Relaxed surfaces of CaNi4B (P6/mmm)

Miller indices refer to the conventional cell with roughly a = 5.0 Å, c = 6.9 Å. A slab's termination, or an adsorbate's site, needn't be the most stable one. Unless it was free, the lattice is the bulk crystal's, which may come from another functional.

A (10-10) slab (6 B, 6 Ca and 24 Ni atoms), relaxed in r2SCAN with the first 12 atoms held:
36
Lattice="4.9944 0 0 0 6.7769 0 0 0 26.554" pbc="T T F"
Ca 2.497 0 11.835
Ni 0 1.996 11.835
Ca 2.497 3.388 11.835
Ni 0 4.781 11.835
Ni 0 0 13.277
B 0 3.388 13.277
Ni 1.249 1.996 13.998
Ni 3.746 1.996 13.998
Ni 1.249 4.781 13.998
Ni 3.746 4.781 13.998
Ni 2.497 0 14.719
B 2.497 3.388 14.719
Ca 0 3.388 7.301
Ni 2.497 1.929 7.611
Ni 2.497 4.848 7.611
Ca 0 0 7.656
B 2.497 3.388 8.849
Ni 2.497 0 9.003
Ni 1.224 2.008 9.648
Ni 3.77 2.008 9.648
Ni 1.224 4.768 9.648
Ni 3.77 4.768 9.648
Ni 0 0 10.411
B 0 3.388 10.388
Ca 0 0 16.092
Ni 2.497 1.964 16.163
Ca 0 3.388 16.15
Ni 2.497 4.813 16.163
B 2.497 3.388 17.591
Ni 2.497 0 17.93
Ni 1.251 2.061 18.343
Ni 3.744 2.061 18.343
Ni 1.251 4.716 18.343
Ni 3.744 4.716 18.343
Ni 0 0 18.656
B 0 3.388 18.892

A (0001) slab (4 B, 4 Ca and 16 Ni atoms), relaxed in r2SCAN with the first 9 atoms held:
24
Lattice="4.9944 0 0 -2.4972 4.3253 0 0 0 26.5777" pbc="T T F"
Ca 0 0 12.291
Ni 2.497 1.442 12.291
Ni 0 2.884 12.291
Ni 2.497 0 14.287
Ni -1.249 2.163 14.287
Ni 1.249 2.163 14.287
Ca 0 0 15.679
B 2.497 1.442 15.679
B 0 2.884 15.679
Ni 2.497 0 7.55
Ni -1.249 2.163 7.55
Ni 1.249 2.163 7.55
Ca 0 0 8.794
B 2.497 1.442 8.897
B 0 2.884 8.897
Ni 2.497 0 10.324
Ni -1.249 2.163 10.324
Ni 1.249 2.163 10.324
Ni 2.497 0 17.062
Ni -1.249 2.163 17.062
Ni 1.249 2.163 17.062
Ni 2.497 1.442 18.987
Ni 0 2.884 18.987
Ca 0 0 19.24

A (10-11) slab (12 B, 12 Ca and 48 Ni atoms), relaxed in r2SCAN:
72
Lattice="8.4185 0 0 -2.963 9.5392 0 0 0 25.9579" pbc="T T F"
Ca 2.567 0.792 7.366
Ni 3.155 3.483 8.385
Ni 5.422 4.221 8.358
Ni 1.589 8.433 8.374
Ni 3.879 9.106 8.397
Ni 0.128 1.334 8.643
B 1.251 2.958 8.647
Ni -0.55 3.762 8.64
Ni -1.292 6.105 8.627
Ni -2.127 8.505 8.624
B -0.28 7.801 8.652
Ca 3.886 6.408 9.014
Ca 5.428 1.688 9.409
B 1.272 0.381 9.929
Ni 1.608 4.428 9.955
B -0.224 5.157 9.964
Ni 0.863 6.797 9.96
Ni 2.392 2.02 10.057
Ni 0.162 9.218 10.065
Ni 6.326 4.579 10.441
Ni 3.945 3.953 10.536
Ni 2.569 8.484 10.484
Ni 4.87 9.355 10.476
Ca -1.741 7.29 11.125
Ca -0.21 2.559 11.162
Ni 2.584 6.022 11.56
Ni 3.914 1.248 11.845
Ni 1.61 0.491 11.89
Ni 0.205 5.298 11.915
Ni 6.276 0.636 12.212
Ni 5.575 3.045 12.231
Ni 4.852 5.424 12.244
Ni 4.093 7.809 12.241
B 6.735 4.702 12.37
B 5.208 9.484 12.425
Ca 2.484 3.45 13.007
Ca 1.02 8.098 12.951
B 6.714 2.064 13.533
B 5.187 6.846 13.588
Ni 0.191 1.373 13.746
Ni -0.59 3.739 13.717
Ni -1.349 6.124 13.714
Ni -2.071 8.503 13.727
Ni 3.299 6.25 14.043
Ni 2.553 0.76 14.112
Ni 4.856 1.517 14.068
Ni 0.92 5.526 14.397
Ca 5.244 4.257 14.833
Ca 3.714 8.989 14.796
Ni -0.442 7.595 15.422
Ni 7.052 2.192 15.482
Ni 0.934 3.063 15.474
Ni 5.596 6.969 15.517
Ni 3.341 2.33 15.892
Ni 1.111 9.527 15.901
B 5.195 1.627 16.028
Ni 2.641 4.751 15.998
B 3.727 6.39 15.994
Ni 1.896 7.119 16.003
Ca 1.038 0.321 16.548
Ca -0.382 5.14 16.944
Ni 6.339 0.675 17.314
Ni 5.63 3.043 17.334
B 3.783 3.746 17.306
Ni 4.795 5.442 17.331
Ni 4.053 7.786 17.317
B 2.252 8.589 17.311
Ni -0.376 2.441 17.561
Ni 1.914 3.114 17.584
Ni -1.919 7.327 17.6
Ni 0.348 8.065 17.573
Ca 3.899 1.217 18.592

A (11-22) slab (12 B, 12 Ca and 48 Ni atoms), relaxed in r2SCAN:
72
Lattice="8.4185 0 0 0 8.6505 0 0 0 26.7233" pbc="T T F"
Ni 0.276 0 7.633
Ca 5.492 0 8.046
Ca 1.175 4.325 8.012
B 1.242 1.502 8.344
Ni 3.121 2.138 8.281
Ni 3.121 6.513 8.281
B 1.242 7.148 8.344
Ni 7.775 2.142 8.534
Ni 7.775 6.508 8.534
Ni 5.323 2.996 8.592
Ni 5.323 5.654 8.592
Ni 2.401 0 9.06
Ni 7.141 4.325 9.513
Ni 4.159 1.342 10.166
Ni 1.701 2.187 10.185
Ni 1.701 6.463 10.185
Ni 4.159 7.309 10.166
Ca 8.196 0 10.317
B 8.255 2.867 10.293
B 8.255 5.784 10.293
Ca 3.846 4.325 10.479
Ni 6.38 2.172 10.566
Ni 6.38 6.478 10.566
Ni 0.9 4.325 11.123
Ni 5.618 0 11.562
Ni 0.122 2.163 12.142
Ni 0.122 6.487 12.142
Ca 2.567 0 12.228
B 6.676 1.476 12.41
Ca 6.705 4.325 12.354
B 6.676 7.175 12.41
Ni 4.768 2.155 12.49
Ni 2.376 2.945 12.522
Ni 2.376 5.706 12.522
Ni 4.768 6.496 12.49
Ni 7.806 0 13.164
Ni 4.116 4.325 13.56
Ni 1.127 1.38 14.202
Ni 7.154 2.17 14.233
Ni 7.154 6.48 14.233
Ni 1.127 7.27 14.202
B 5.246 2.85 14.313
B 5.246 5.801 14.313
Ca 5.217 0 14.37
Ca 0.936 4.325 14.496
Ni 3.381 2.162 14.582
Ni 3.381 6.488 14.582
Ni 6.304 4.325 15.162
Ni 2.604 0 15.6
Ca 8.076 0 16.244
Ni 5.542 2.153 16.157
Ni 5.542 6.497 16.157
B 3.667 1.458 16.43
Ca 3.726 4.325 16.407
B 3.667 7.192 16.43
Ni 1.802 2.138 16.538
Ni 1.802 6.513 16.538
Ni 7.763 2.984 16.557
Ni 7.763 5.667 16.557
Ni 4.781 0 17.21
Ni 1.103 4.325 17.663
Ni 6.599 1.329 18.132
Ni 6.599 7.322 18.132
Ni 4.146 2.183 18.189
Ni 4.146 6.467 18.189
Ni 0.383 2.187 18.442
B 2.262 2.823 18.379
B 2.262 5.828 18.379
Ni 0.383 6.463 18.442
Ca 2.328 0 18.712
Ca 6.43 4.325 18.677
Ni 3.228 4.325 19.09

A (20-21) slab (10 B, 10 Ca and 40 Ni atoms), relaxed in r2SCAN with the first 24 atoms held:
60
Lattice="4.9944 0 0 2.4972 14.2272 0 0 0 24.978" pbc="T T F"
Ca 4.994 9.684 10.6
Ni 2.497 6.018 10.944
Ni 1.249 3.897 11.024
Ni 3.746 3.897 11.024
Ni 2.497 11.011 11.024
B 4.994 2.351 11.287
Ca 4.994 12.912 11.631
B 2.497 9.246 11.974
Ni 4.994 0.587 12.237
Ni 3.746 7.7 12.237
Ni 6.243 7.7 12.237
Ni 4.994 5.58 12.317
Ca 2.497 1.913 12.661
Ni 2.497 12.474 13.004
Ni 4.994 3.24 13.084
Ni 3.746 10.353 13.084
Ni 6.243 10.353 13.084
B 4.994 8.808 13.347
Ca 2.497 5.141 13.691
B 4.994 1.475 14.034
Ni 4.994 7.043 14.298
Ni 3.746 14.157 14.298
Ni 6.243 14.157 14.298
Ni 4.994 12.036 14.378
Ca 2.497 13.94 7.588
B 4.994 10.462 7.986
Ni 2.497 1.716 8.208
Ni 3.707 9.054 8.161
Ni 6.282 9.054 8.161
Ca 4.994 3.282 8.354
Ni 2.497 6.884 8.451
Ni 3.761 11.632 8.887
Ni 6.227 11.632 8.887
Ni 4.995 13.716 9.027
Ni 2.497 4.623 9.069
B 2.497 10.142 9.22
Ca 4.995 6.521 9.606
B 2.497 2.81 9.793
Ni 1.224 1.252 10.162
Ni 3.77 1.253 10.162
Ni 2.497 8.383 10.212
Ni 2.497 13.335 10.223
Ca 2.497 8.352 14.706
Ni 1.241 2.582 15.104
Ni 3.754 2.582 15.104
Ni 4.994 9.686 15.106
Ni 4.994 4.643 15.416
B 2.497 1.018 15.511
Ca 2.497 11.57 15.733
B 4.994 7.93 16.101
Ni 2.497 4.364 16.213
Ni 4.994 13.447 16.259
Ni 1.258 6.455 16.45
Ni 3.737 6.455 16.45
Ni 4.994 11.186 16.871
Ca 4.995 0.719 16.957
Ni 2.498 2.125 17.05
Ni 3.785 9.033 17.154
Ni 6.203 9.033 17.154
B 2.497 7.632 17.321

A (11-20) slab (10 B, 10 Ca and 40 Ni atoms), relaxed in r2SCAN:
60
Lattice="6.7769 0 0 0 8.6505 0 0 0 27.5059" pbc="T T F"
Ni 1.902 6.384 7.644
Ni 4.875 6.384 7.644
Ca 3.388 0.031 8.562
B 3.388 5.825 8.702
Ni 2.079 4.286 8.784
Ni 4.698 4.286 8.784
Ni 0 5.491 8.751
Ca 0 8.562 8.846
B 3.388 2.915 8.872
Ni 0 3.071 9.159
Ni 2.038 2.13 9.972
Ni 4.739 2.13 9.972
Ni 1.948 6.52 9.992
Ni 4.829 6.52 9.992
Ni 0 1.485 11.14
Ni 2.005 0.005 11.206
Ni 4.772 0.005 11.206
B 3.388 7.207 11.192
B 3.388 1.424 11.266
Ca 3.388 4.346 11.259
Ni 0 7.266 11.334
Ca 0 4.404 11.405
Ni 1.997 2.158 12.505
Ni 4.779 2.158 12.505
Ni 2.018 6.514 12.496
Ni 4.758 6.514 12.496
Ca 3.388 0.008 13.753
Ca 0 0.065 13.753
Ni 0 2.853 13.753
B 3.388 2.896 13.753
Ni 1.989 4.336 13.753
Ni 4.788 4.336 13.753
B 3.388 5.774 13.753
Ni 0 5.892 13.753
Ni 1.997 2.158 15.001
Ni 4.779 2.158 15.001
Ni 2.018 6.514 15.01
Ni 4.758 6.514 15.01
Ca 0 4.404 16.101
B 3.388 1.424 16.24
Ca 3.388 4.346 16.247
Ni 0 7.266 16.172
Ni 2.005 0.005 16.3
Ni 4.772 0.005 16.3
B 3.388 7.207 16.314
Ni 0 1.485 16.366
Ni 2.038 2.13 17.534
Ni 4.739 2.13 17.534
Ni 1.948 6.52 17.514
Ni 4.829 6.52 17.514
Ni 0 3.071 18.347
B 3.388 2.915 18.634
Ni 2.079 4.286 18.722
Ni 4.698 4.286 18.722
Ca 0 8.562 18.66
Ni 0 5.491 18.755
B 3.388 5.825 18.804
Ca 3.388 0.031 18.944
Ni 1.902 6.384 19.862
Ni 4.875 6.384 19.862

A (21-30) slab (14 B, 14 Ca and 56 Ni atoms), relaxed in r2SCAN with the first 32 atoms held:
84
Lattice="6.7769 0 0 0 13.2139 0 0 0 26.4636" pbc="T T F"
Ni 0 6.607 11.325
B 3.388 6.607 11.325
Ni 1.996 5.191 11.597
Ni 4.781 5.191 11.597
Ni 1.996 11.798 11.597
Ni 4.781 11.798 11.597
Ni 0 3.775 11.869
B 3.388 3.775 11.869
Ca 0 0.944 12.414
Ca 3.388 0.944 12.414
Ni 1.996 7.551 12.414
Ni 4.781 7.551 12.414
Ni 0 11.326 12.959
B 3.388 11.326 12.959
Ni 1.996 3.303 13.232
Ni 4.781 3.303 13.232
Ni 1.996 9.91 13.232
Ni 4.781 9.91 13.232
Ni 0 8.495 13.504
B 3.388 8.495 13.504
Ca 0 5.663 14.049
Ca 3.388 5.663 14.049
Ni 1.996 12.27 14.049
Ni 4.781 12.27 14.049
Ni 0 2.832 14.594
B 3.388 2.832 14.594
Ni 1.996 1.416 14.867
Ni 4.781 1.416 14.867
Ni 1.996 8.023 14.867
Ni 4.781 8.023 14.867
Ni 0 0 15.139
B 3.388 0 15.139
Ca 3.393 13.182 7.491
Ni 4.955 6.799 7.686
B 3.367 10.366 8.169
Ni 1.928 2.31 8.439
Ni 4.831 2.333 8.435
Ni 2.091 8.948 8.392
Ni 4.7 9.039 8.355
Ni 0.014 10.287 8.428
B 3.413 7.525 8.583
Ni 0.003 7.826 8.787
Ca 3.364 4.729 8.946
Ni 2.044 11.336 9.139
Ni 4.722 11.336 9.141
Ca 6.742 4.73 9.228
B 3.383 1.948 9.61
Ni 6.772 1.751 9.683
Ni 4.748 0.474 9.947
Ni 2.027 7.066 9.924
Ni 6.772 12.353 9.9
Ni 2.021 0.466 9.955
Ni 4.781 7.045 9.991
B 3.388 12.293 10.254
Ni 1.974 2.857 10.783
Ni 4.795 2.857 10.783
Ca 3.384 9.429 10.804
Ca 6.772 9.494 10.919
Ca 0.005 10.384 15.51
Ni 1.994 3.741 15.689
Ni 4.79 3.741 15.69
Ca 3.392 10.38 15.672
B 3.389 7.526 16.221
Ni 0.003 7.601 16.313
Ni 2.021 6.149 16.548
Ni 4.763 6.157 16.539
Ni 4.748 12.75 16.542
Ni 2 12.773 16.477
B 3.392 4.698 16.814
Ni 0.004 4.768 16.773
Ca 0.038 1.884 17.258
Ni 2.067 8.468 17.353
Ni 4.718 8.47 17.355
Ca 3.416 1.859 17.5
Ni 6.773 12.021 17.68
B 3.365 12.286 17.883
Ni 1.979 4.267 18.023
Ni 4.81 4.291 18.021
Ni 6.765 9.559 17.961
Ni 2.069 10.778 18.117
Ni 4.689 10.865 18.081
B 3.406 9.453 18.298
Ca 0.009 6.718 18.806
Ni 1.833 13.02 18.785

A (11-23) slab (14 B, 14 Ca and 56 Ni atoms), relaxed in r2SCAN with the first 31 atoms held:
84
Lattice="8.6505 0 0 4.3253 10.102 0 0 0 27.1365" pbc="T T F"
Ni 2.163 4.959 11.698
Ni 6.488 4.959 11.698
B 5.767 6.819 11.893
Ca 8.651 6.819 11.893
B 11.534 6.819 11.893
Ni 6.488 8.679 12.088
Ni 10.813 8.679 12.088
Ni 8.651 4.034 12.536
Ni 2.884 0.842 12.731
Ni 5.767 0.842 12.731
Ca 8.651 0.842 12.731
Ni 4.325 7.753 12.926
Ni 2.163 3.108 13.373
Ni 6.488 3.108 13.373
Ca 4.325 4.968 13.568
B 7.209 4.968 13.568
B 10.092 4.968 13.568
Ni 6.488 6.828 13.763
Ni 10.813 6.828 13.763
Ni 4.325 2.182 14.211
Ni 5.767 9.093 14.406
Ca 8.651 9.093 14.406
Ni 11.534 9.093 14.406
Ni 8.651 5.902 14.601
Ni 2.163 1.256 15.049
Ni 6.488 1.256 15.049
B 2.884 3.116 15.243
B 5.767 3.116 15.243
Ca 8.651 3.116 15.243
Ni 2.163 4.976 15.438
Ni 6.488 4.976 15.438
Ca 4.325 6.591 7.596
Ni 4.325 9.777 7.674
Ni 7.323 6.344 7.957
Ni 9.978 6.344 7.957
Ca 4.325 0.503 8.173
Ni 6.479 8.728 8.405
Ni 10.823 8.728 8.405
B 1.504 0.516 8.526
B 7.146 0.516 8.526
Ni 2.144 2.382 8.939
Ni 6.506 2.382 8.939
Ni 2.963 4.661 9.205
Ni 5.687 4.661 9.205
Ni 8.651 7.851 9.214
Ca 8.651 4.398 9.394
Ni 8.651 1.428 9.513
Ni 6.486 6.838 10.048
Ni 10.815 6.838 10.048
Ca 4.325 8.731 10.225
B 7.188 8.717 10.228
B 10.113 8.717 10.228
Ni 2.217 0.482 10.384
Ni 6.433 0.482 10.384
Ni 4.325 5.887 10.847
Ca 4.325 2.711 11.029
Ni 1.419 2.642 11.152
Ni 7.232 2.642 11.152
Ni 8.651 9.643 11.199
Ni 8.651 0.301 15.902
Ni 7.283 7.235 16.025
Ni 10.018 7.235 16.025
Ca 4.325 7.309 16.01
Ni 4.325 4.048 16.211
Ni 6.453 9.492 16.708
Ni 10.848 9.492 16.708
B 1.443 1.279 16.927
B 7.207 1.279 16.927
Ca 4.325 1.345 17.045
Ni 2.141 3.176 17.108
Ni 6.509 3.176 17.108
Ni 8.651 8.517 17.602
Ni 3.085 5.485 17.674
Ni 5.566 5.485 17.674
Ni 8.651 2.117 17.941
Ca 8.651 5.368 17.911
Ni 6.506 7.591 18.151
Ni 10.795 7.591 18.151
B 7.145 9.402 18.594
B 10.156 9.402 18.594
Ni 2.157 1.134 18.714
Ni 6.493 1.134 18.714
Ca 4.325 9.391 18.913
Ni 4.325 0.059 19.511
